Relaxed structures: P41212 SiO2(101) on P3121 GeO2(10-10)

2 cells of SiO2(101) on 3 of GeO2(10-10), with [010] along [1-210]; the film is strained by +0.2% and −0.5% in the plane and −0.1% along its normal. The learned potential PET-MAD placed the film on the substrate, for up to three pairs of terminations. DFT then relaxed up to 6 Å on each side of the interface, with the rest of the substrate held and the rest of the film rigid, and the same atoms of each slab alone.

The interface (45 Ge, 170 O and 40 Si atoms), relaxed in r2SCAN+rVV10:
255
Lattice="4.9275 0 0 0 16.9522 0 0 0 53.76" pbc="T T F"
O 3.453 0.46 6.64
O 3.998 3.273 6.604
O 3.453 6.111 6.64
O 3.998 8.923 6.604
O 3.453 11.761 6.64
O 3.998 14.574 6.604
Ge 4.15 1.807 7.536
Ge 3.372 4.598 7.537
Ge 4.15 7.457 7.536
Ge 3.372 10.249 7.537
Ge 4.15 13.108 7.536
Ge 3.372 15.9 7.537
O 0.874 1.373 7.888
O 0.874 7.024 7.888
O 0.874 12.674 7.888
O 1.726 4.318 8.017
O 1.726 9.969 8.017
O 1.726 15.62 8.017
Ge 0.922 5.575 8.903
Ge 0.922 11.226 8.903
Ge 0.922 16.877 8.903
O 3.466 2.232 9.083
O 4.226 4.967 9.061
O 3.466 7.883 9.083
O 4.226 10.617 9.061
O 3.466 13.534 9.083
O 4.226 16.268 9.061
O 1.617 0.396 10.412
O 1.617 6.047 10.412
O 1.617 11.698 10.412
Ge 2.658 1.805 10.557
Ge 2.658 7.455 10.557
Ge 2.658 13.106 10.557
O 1.709 3.222 10.902
O 1.709 8.872 10.902
O 1.709 14.523 10.902
O 3.76 1.395 11.859
O 3.76 7.046 11.859
O 3.76 12.697 11.859
O 4.369 4.255 12.211
O 4.369 9.906 12.211
O 4.369 15.557 12.211
Ge 1.1 3.767 12.445
Ge 1.1 9.418 12.445
Ge 1.1 15.069 12.445
Ge 3.564 0 12.902
Ge 3.564 5.651 12.902
Ge 3.564 11.302 12.902
O 1.905 5.162 13.136
O 1.905 10.813 13.136
O 1.905 16.464 13.136
O 1.296 2.372 13.488
O 1.296 8.023 13.488
O 1.296 13.673 13.488
O 4.19 0.488 14.455
O 4.19 6.139 14.455
O 4.19 11.79 14.455
Ge 0.264 1.884 14.807
Ge 0.264 7.534 14.807
Ge 0.264 13.185 14.807
O 4.19 3.279 15.159
O 4.19 8.93 15.159
O 4.19 14.58 15.159
O 1.296 1.395 16.126
O 1.296 7.046 16.126
O 1.296 12.697 16.126
O 1.905 4.255 16.478
O 1.905 9.906 16.478
O 1.905 15.557 16.478
Ge 3.564 3.767 16.712
Ge 3.564 9.418 16.712
Ge 3.564 15.069 16.712
Ge 1.1 0 17.169
Ge 1.1 5.651 17.169
Ge 1.1 11.302 17.169
O 4.369 5.162 17.403
O 4.369 10.813 17.403
O 4.369 16.464 17.403
O 3.76 2.372 17.755
O 3.76 8.023 17.755
O 3.76 13.673 17.755
O 1.726 0.488 18.723
O 1.726 6.139 18.723
O 1.726 11.79 18.723
Ge 2.727 1.884 19.074
Ge 2.727 7.534 19.074
Ge 2.727 13.185 19.074
O 1.726 3.279 19.426
O 1.726 8.93 19.426
O 1.726 14.58 19.426
O 3.76 1.395 20.394
O 3.76 7.046 20.394
O 3.76 12.697 20.394
O 4.369 4.255 20.745
O 4.369 9.906 20.745
O 4.369 15.557 20.745
Ge 1.1 3.767 20.98
Ge 1.1 9.418 20.98
Ge 1.1 15.069 20.98
Ge 3.573 -0.001 21.437
Ge 3.565 11.294 21.407
Ge 3.59 5.682 21.466
O 1.928 5.168 21.622
O 1.919 10.809 21.642
O 1.28 13.527 21.711
O 1.911 16.457 21.677
O 1.3 8.121 22.14
O 1.239 2.455 22.192
O 4.388 11.545 22.93
O 4.195 0.461 22.998
O 4.125 6.336 22.997
Ge 0.491 12.935 23.119
Ge 0.331 1.749 23.531
Ge 0.513 7.384 23.507
O 4.386 14.236 23.621
O 1.956 12.515 23.914
O 1.625 6.268 24.235
O 4.322 3.037 24.253
O 1.948 15.229 24.467
O 1.242 0.986 24.847
O 0.161 8.555 24.781
Ge 3.449 14.551 25.047
O 3.06 10.299 25.275
Ge 2.256 11.814 25.46
Ge 1.069 16.322 25.516
O 2.208 4.019 25.848
Ge 1.409 5.578 25.813
Ge 4.654 9.866 25.82
O 4.361 15.818 25.847
Ge 3.902 3.59 25.853
O 0.658 11.357 25.994
O 3.204 13.156 26.126
O 4.674 5.132 26.167
O 1.864 6.916 26.855
O 1.877 16.051 27.046
O 4.159 2.352 27.078
O 4.433 9.518 27.52
O 1.582 13.651 28.37
Si 2.04 15.21 28.421
O 1.58 5.096 28.538
Si 1.991 6.655 28.45
O 2.654 11.225 28.65
Si 3.86 2.252 28.683
Si 4.066 10.445 28.812
O 3.507 6.888 28.925
O 3.594 15.243 28.866
O 2.306 2.593 28.975
O 0.179 11.597 29.21
O 4.168 0.8 29.305
O 1.045 7.608 29.349
Si 1.613 12.312 29.28
O 4.773 3.344 29.461
Si 1.386 3.816 29.487
O 1.148 15.963 29.536
Si 4.505 16.238 29.757
Si 4.455 7.764 29.886
O 4.011 9.324 29.985
O 1.923 12.732 30.822
O 1.813 4.343 30.94
O 4.243 15.879 31.308
O 4.348 7.19 31.387
O 1.708 2.236 32.433
Si 2.055 3.809 32.43
O 1.695 10.72 32.436
Si 2.056 12.291 32.38
O 3.59 4.05 32.839
O 3.59 12.526 32.839
Si 3.962 7.73 32.855
O 2.431 8.223 32.942
Si 3.962 16.206 32.855
O 2.431 16.699 32.942
O 4.895 0.485 33.322
O 4.895 8.961 33.322
Si 1.499 0.977 33.41
O 1.126 4.659 33.427
Si 1.499 9.454 33.41
O 1.126 13.135 33.427
O 4.167 6.464 33.831
O 4.167 14.94 33.831
Si 4.518 4.889 33.857
Si 4.518 13.365 33.857
O 1.84 1.449 34.914
O 1.84 9.925 34.914
O 4.307 4.351 35.362
O 4.307 12.827 35.362
Si 2.054 0.911 36.419
O 1.705 7.812 36.444
Si 2.054 9.388 36.419
O 1.705 16.288 36.444
O 3.59 1.142 36.849
O 3.59 9.618 36.849
Si 3.962 4.823 36.865
Si 3.962 13.299 36.865
O 2.431 5.315 36.952
O 2.431 13.791 36.952
O 4.895 6.053 37.332
O 4.895 14.529 37.332
O 1.126 1.751 37.437
Si 1.499 6.546 37.421
O 1.126 10.227 37.437
Si 1.499 15.022 37.421
O 4.167 3.556 37.841
O 4.167 12.032 37.841
Si 4.518 1.981 37.868
Si 4.518 10.457 37.868
O 1.84 7.018 38.925
O 1.84 15.494 38.925
O 4.307 1.443 39.372
O 4.307 9.919 39.372
Si 2.054 6.48 40.429
Si 2.054 14.956 40.429
O 1.705 4.905 40.455
O 1.705 13.381 40.455
Si 3.962 1.915 40.876
O 3.59 6.71 40.86
Si 3.962 10.391 40.876
O 3.59 15.187 40.86
O 2.431 2.407 40.963
O 2.431 10.883 40.963
O 4.895 3.146 41.343
O 4.895 11.622 41.343
Si 1.499 3.638 41.431
O 1.126 7.32 41.448
Si 1.499 12.114 41.431
O 1.126 15.796 41.448
O 4.169 0.654 41.873
Si 4.516 7.55 41.874
O 4.169 9.13 41.873
Si 4.516 16.026 41.874
O 1.863 4.086 42.919
O 1.863 12.562 42.919
O 4.317 7.071 43.41
O 4.317 15.547 43.41
Si 2.347 3.881 44.436
Si 2.347 12.357 44.436
O 3.892 4.238 44.553
O 3.892 12.714 44.553
O 2.157 2.219 44.709
O 2.157 10.695 44.709
Si 4.191 7.482 44.956
Si 4.191 15.958 44.956
Si 1.683 0.801 45.078
Si 1.683 9.277 45.078
O 0.175 0.389 45.173
O 2.678 8.084 45.224
O 0.175 8.865 45.173
O 2.678 16.56 45.224
O 1.403 4.675 45.421
O 1.403 13.152 45.421
Si 4.754 4.67 45.933
Si 4.754 13.146 45.933
O 4.493 6.344 45.993
O 4.493 14.82 45.993
O 4.415 3.787 47.141
O 4.415 12.264 47.141

The strained slab of P41212 SiO2(101) alone (80 O and 40 Si atoms), relaxed in r2SCAN+rVV10:
120
Lattice="4.9275 0 0 0 16.9522 0 0 0 33.6" pbc="T T F"
O 1.978 7.719 6.971
O 1.979 16.194 6.972
O 2.044 5.051 7.955
O 2.044 13.527 7.954
Si 2.338 6.723 8.075
Si 2.339 15.198 8.075
O 3.922 6.63 8.567
O 3.923 15.106 8.567
O 0.28 3.229 8.665
O 0.28 11.704 8.665
Si 4.199 2.047 8.791
O 2.713 2.523 8.751
Si 4.199 10.523 8.791
O 2.712 10.999 8.751
Si 1.764 3.878 8.955
Si 1.764 12.354 8.955
O 4.646 0.64 9.223
O 4.646 9.116 9.223
O 1.481 7.074 9.494
Si 4.866 7.465 9.522
O 1.482 15.55 9.495
Si 4.866 15.941 9.522
O 1.846 4.272 10.517
O 1.846 12.748 10.517
O 4.338 7.286 11.036
O 4.338 15.762 11.036
O 1.699 2.245 12.085
Si 2.048 3.823 12.057
O 1.699 10.721 12.085
Si 2.048 12.299 12.057
O 3.587 4.053 12.495
Si 3.959 7.733 12.512
O 3.587 12.529 12.495
Si 3.959 16.209 12.512
O 2.428 8.226 12.599
O 2.428 16.702 12.599
O 4.892 0.488 12.979
O 4.892 8.964 12.979
Si 1.496 0.981 13.067
O 1.123 4.662 13.084
Si 1.496 9.457 13.067
O 1.123 13.138 13.084
Si 4.515 4.892 13.514
O 4.164 6.467 13.488
Si 4.515 13.368 13.514
O 4.164 14.943 13.488
O 1.837 1.453 14.572
O 1.837 9.929 14.572
O 4.304 4.354 15.019
O 4.304 12.83 15.019
Si 2.051 0.915 16.076
O 1.702 7.816 16.101
Si 2.051 9.391 16.076
O 1.702 16.292 16.101
O 3.587 1.145 16.506
Si 3.959 4.826 16.522
O 3.587 9.621 16.506
Si 3.959 13.302 16.522
O 2.428 5.318 16.609
O 2.428 13.794 16.609
O 4.892 6.056 16.989
O 4.892 14.532 16.989
O 1.123 1.754 17.094
Si 1.496 6.549 17.078
O 1.123 10.231 17.094
Si 1.496 15.025 17.078
Si 4.515 1.984 17.525
O 4.164 3.559 17.498
Si 4.515 10.46 17.525
O 4.164 12.035 17.498
O 1.837 7.021 18.582
O 1.837 15.497 18.582
O 4.304 1.446 19.029
O 4.304 9.922 19.029
O 1.702 4.908 20.112
Si 2.051 6.483 20.086
O 1.702 13.384 20.112
Si 2.051 14.959 20.086
Si 3.959 1.918 20.533
O 3.587 6.714 20.517
Si 3.959 10.394 20.533
O 3.587 15.19 20.517
O 2.428 2.411 20.62
O 2.428 10.887 20.62
O 4.892 3.149 21
O 4.892 11.625 21
Si 1.496 3.642 21.088
O 1.123 7.323 21.105
Si 1.496 12.118 21.088
O 1.123 15.799 21.105
O 4.166 0.657 21.53
Si 4.513 7.554 21.531
O 4.166 9.133 21.53
Si 4.513 16.03 21.531
O 1.86 4.089 22.576
O 1.86 12.565 22.576
O 4.314 7.074 23.067
O 4.314 15.55 23.067
Si 2.344 3.884 24.093
Si 2.344 12.36 24.093
O 3.889 4.241 24.21
O 3.889 12.717 24.21
O 2.154 2.222 24.366
O 2.154 10.698 24.366
Si 4.188 7.485 24.613
Si 4.188 15.961 24.613
Si 1.68 0.804 24.735
Si 1.68 9.28 24.735
O 0.172 0.392 24.83
O 0.172 8.868 24.83
O 2.675 8.087 24.881
O 2.675 16.563 24.881
O 1.4 4.679 25.078
O 1.4 13.155 25.078
Si 4.751 4.674 25.59
Si 4.751 13.15 25.59
O 4.49 6.348 25.65
O 4.49 14.824 25.65
O 4.412 3.791 26.798
O 4.412 12.267 26.798

The interface (45 Ge, 170 O and 40 Si atoms), relaxed in r2SCAN+rVV10:
255
Lattice="4.9275 0 0 0 16.9522 0 0 0 56" pbc="T T F"
O 1.282 1.756 7.583
O 1.282 7.407 7.583
O 1.282 13.057 7.583
O 1.879 4.441 7.987
O 1.879 10.092 7.987
O 1.879 15.743 7.987
Ge 1.12 0.377 8.464
Ge 1.12 6.028 8.464
Ge 1.12 11.679 8.464
Ge 3.36 4.082 8.725
Ge 3.36 9.733 8.725
Ge 3.36 15.383 8.725
O 4.401 5.41 8.837
O 4.401 11.061 8.837
O 4.401 16.711 8.837
O 3.791 2.586 9.417
O 3.791 8.236 9.417
O 3.791 13.887 9.417
O 1.827 0.457 10.141
O 1.827 6.108 10.141
O 1.827 11.758 10.141
Ge 2.71 1.862 10.635
Ge 2.71 7.513 10.635
Ge 2.71 13.163 10.635
O 1.727 3.269 10.999
O 1.727 8.92 10.999
O 1.727 14.571 10.999
O 3.753 1.383 11.945
O 3.753 7.033 11.945
O 3.753 12.684 11.945
O 4.374 4.265 12.302
O 4.374 9.915 12.302
O 4.374 15.566 12.302
Ge 1.099 3.767 12.55
Ge 1.099 9.418 12.55
Ge 1.099 15.068 12.55
Ge 3.564 0 13
Ge 3.564 5.651 13
Ge 3.564 11.302 13
O 1.905 5.162 13.234
O 1.905 10.813 13.234
O 1.905 16.464 13.234
O 1.296 2.372 13.586
O 1.296 8.023 13.586
O 1.296 13.673 13.586
O 4.19 0.488 14.554
O 4.19 6.139 14.554
O 4.19 11.79 14.554
Ge 0.264 1.884 14.906
Ge 0.264 7.534 14.906
Ge 0.264 13.185 14.906
O 4.19 3.279 15.257
O 4.19 8.93 15.257
O 4.19 14.58 15.257
O 1.296 1.395 16.225
O 1.296 7.046 16.225
O 1.296 12.697 16.225
O 1.905 4.255 16.577
O 1.905 9.906 16.577
O 1.905 15.557 16.577
Ge 3.564 3.767 16.811
Ge 3.564 9.418 16.811
Ge 3.564 15.069 16.811
Ge 1.1 0 17.268
Ge 1.1 5.651 17.268
Ge 1.1 11.302 17.268
O 4.369 5.162 17.502
O 4.369 10.813 17.502
O 4.369 16.464 17.502
O 3.76 2.372 17.854
O 3.76 8.023 17.854
O 3.76 13.673 17.854
O 1.726 0.488 18.821
O 1.726 6.139 18.821
O 1.726 11.79 18.821
Ge 2.727 1.884 19.173
Ge 2.727 7.534 19.173
Ge 2.727 13.185 19.173
O 1.726 3.279 19.525
O 1.726 8.93 19.525
O 1.726 14.58 19.525
O 3.76 1.395 20.492
O 3.76 7.046 20.492
O 3.76 12.697 20.492
O 4.369 4.255 20.844
O 4.369 9.906 20.844
O 4.369 15.557 20.844
Ge 1.1 3.767 21.078
Ge 1.1 9.418 21.078
Ge 1.1 15.069 21.078
Ge 3.564 0 21.535
Ge 3.564 5.651 21.535
Ge 3.564 11.302 21.535
O 1.905 5.162 21.769
O 1.905 10.813 21.769
O 1.905 16.464 21.769
O 1.296 2.372 22.121
O 1.296 8.023 22.121
O 1.296 13.673 22.121
O 4.17 0.524 23.085
O 4.171 6.098 23.091
O 4.223 11.842 23.079
Ge 0.194 1.958 23.41
Ge 0.184 7.539 23.354
O 4.064 8.944 23.361
Ge 0.247 13.258 23.503
O 4.119 3.349 23.755
O 4.076 14.612 23.771
O 1.677 9.97 24.568
O 1.132 1.567 24.817
O 1.096 7.131 24.762
Ge 3.306 9.442 24.823
O 1.898 4.426 25.032
O 1.845 15.775 25.004
O 1.006 12.986 25.068
Ge 3.519 3.871 25.31
Ge 3.45 15.163 25.305
O 4.18 10.687 25.71
Ge 1.001 0.134 25.795
Ge 1.068 5.74 25.82
O 3.406 7.985 25.791
O 4.399 5.137 26.136
Ge 0.858 10.209 26.124
O 4.332 16.448 26.08
O 3.511 2.48 26.351
O 3.276 13.85 26.47
Ge 1.782 12.97 26.666
O 1.875 11.276 27.03
O 0.89 8.754 27.067
Ge 2.415 7.91 27.23
O 1.859 6.243 27.32
O 1.603 0.601 27.354
Ge 2.617 1.964 27.747
O 1.08 13.389 28.218
O 3.298 8.903 28.34
O 1.714 3.275 28.503
O 3.912 1.349 28.712
O 4.274 7.039 29.724
Si 4.04 8.639 29.747
O 4.046 15.748 29.654
Si 1.138 13.005 29.814
Si 4.343 0.364 29.906
Si 1.479 3.986 29.96
O 0.562 9.286 29.964
O 1.006 0.583 30.147
O 4.891 4.513 30.207
O 2.414 5.273 30.182
O 4.55 13.229 30.34
O 1.638 11.559 30.402
O 2.092 14.129 30.475
Si 3.898 5.742 30.583
Si 3.637 14.528 30.649
O 3.061 9.299 30.855
Si 1.608 10.017 30.956
O 1.829 2.907 31.114
O 3.465 0.839 31.191
Si 1.925 1.303 31.267
O 3.888 6.319 32.102
O 3.839 15.026 32.169
O 1.227 9.732 32.517
O 1.335 0.872 32.679
O 3.647 4.421 33.718
Si 4.008 5.981 33.67
O 3.649 12.909 33.701
Si 4.007 14.485 33.673
Si 0.985 1.442 34.122
O 0.612 6.238 34.106
Si 0.985 9.918 34.122
O 0.612 14.714 34.106
O 4.381 1.935 34.209
O 4.381 10.411 34.209
O 1.918 2.673 34.589
O 1.918 11.149 34.589
Si 3.449 3.166 34.677
O 3.076 6.847 34.694
Si 3.449 11.642 34.677
O 3.076 15.323 34.694
O 1.19 0.176 35.098
Si 1.54 7.077 35.124
O 1.19 8.652 35.098
Si 1.54 15.553 35.124
O 3.791 3.638 36.182
O 3.791 12.114 36.182
O 1.33 6.539 36.629
O 1.33 15.015 36.629
O 3.655 1.525 37.712
Si 4.005 3.1 37.686
O 3.655 10.001 37.712
Si 4.005 11.576 37.686
O 0.612 3.33 38.116
Si 0.985 7.011 38.132
O 0.612 11.806 38.116
Si 0.985 15.487 38.132
O 4.381 7.503 38.219
O 4.381 15.979 38.219
O 1.918 8.241 38.599
O 1.918 16.718 38.599
Si 3.449 0.258 38.688
O 3.076 3.94 38.704
Si 3.449 8.734 38.688
O 3.076 12.416 38.704
Si 1.54 4.169 39.135
O 1.19 5.744 39.108
Si 1.54 12.645 39.135
O 1.19 14.22 39.108
O 3.791 0.73 40.192
O 3.791 9.206 40.192
O 1.33 3.631 40.639
O 1.33 12.108 40.639
Si 4.005 0.192 41.697
O 3.655 7.093 41.722
Si 4.005 8.668 41.697
O 3.655 15.569 41.722
O 0.612 0.423 42.127
Si 0.985 4.103 42.143
O 0.612 8.899 42.127
Si 0.985 12.579 42.143
O 4.381 4.596 42.23
O 4.381 13.072 42.23
O 1.918 5.334 42.61
O 1.918 13.81 42.61
O 3.076 1.032 42.715
Si 3.449 5.827 42.698
O 3.076 9.508 42.715
Si 3.449 14.303 42.698
Si 1.538 1.262 43.141
O 1.192 2.842 43.14
Si 1.538 9.739 43.141
O 1.192 11.318 43.14
O 3.814 6.274 44.186
O 3.814 14.75 44.186
O 1.339 0.783 44.678
O 1.339 9.259 44.678
Si 4.297 6.069 45.703
Si 4.297 14.545 45.703
O 0.914 6.426 45.821
O 0.914 14.902 45.821
O 4.107 4.407 45.976
O 4.107 12.883 45.976
Si 1.214 1.194 46.224
Si 1.214 9.67 46.224
Si 3.633 2.99 46.345
Si 3.633 11.466 46.345
O 2.126 2.577 46.44
O 2.126 11.053 46.44
O 4.628 1.796 46.492
O 4.628 10.272 46.492
O 3.353 6.864 46.688
O 3.353 15.34 46.688
Si 1.777 6.859 47.2
Si 1.777 15.335 47.2
O 1.516 0.057 47.26
O 1.516 8.533 47.26
O 1.437 5.976 48.408
O 1.437 14.452 48.408
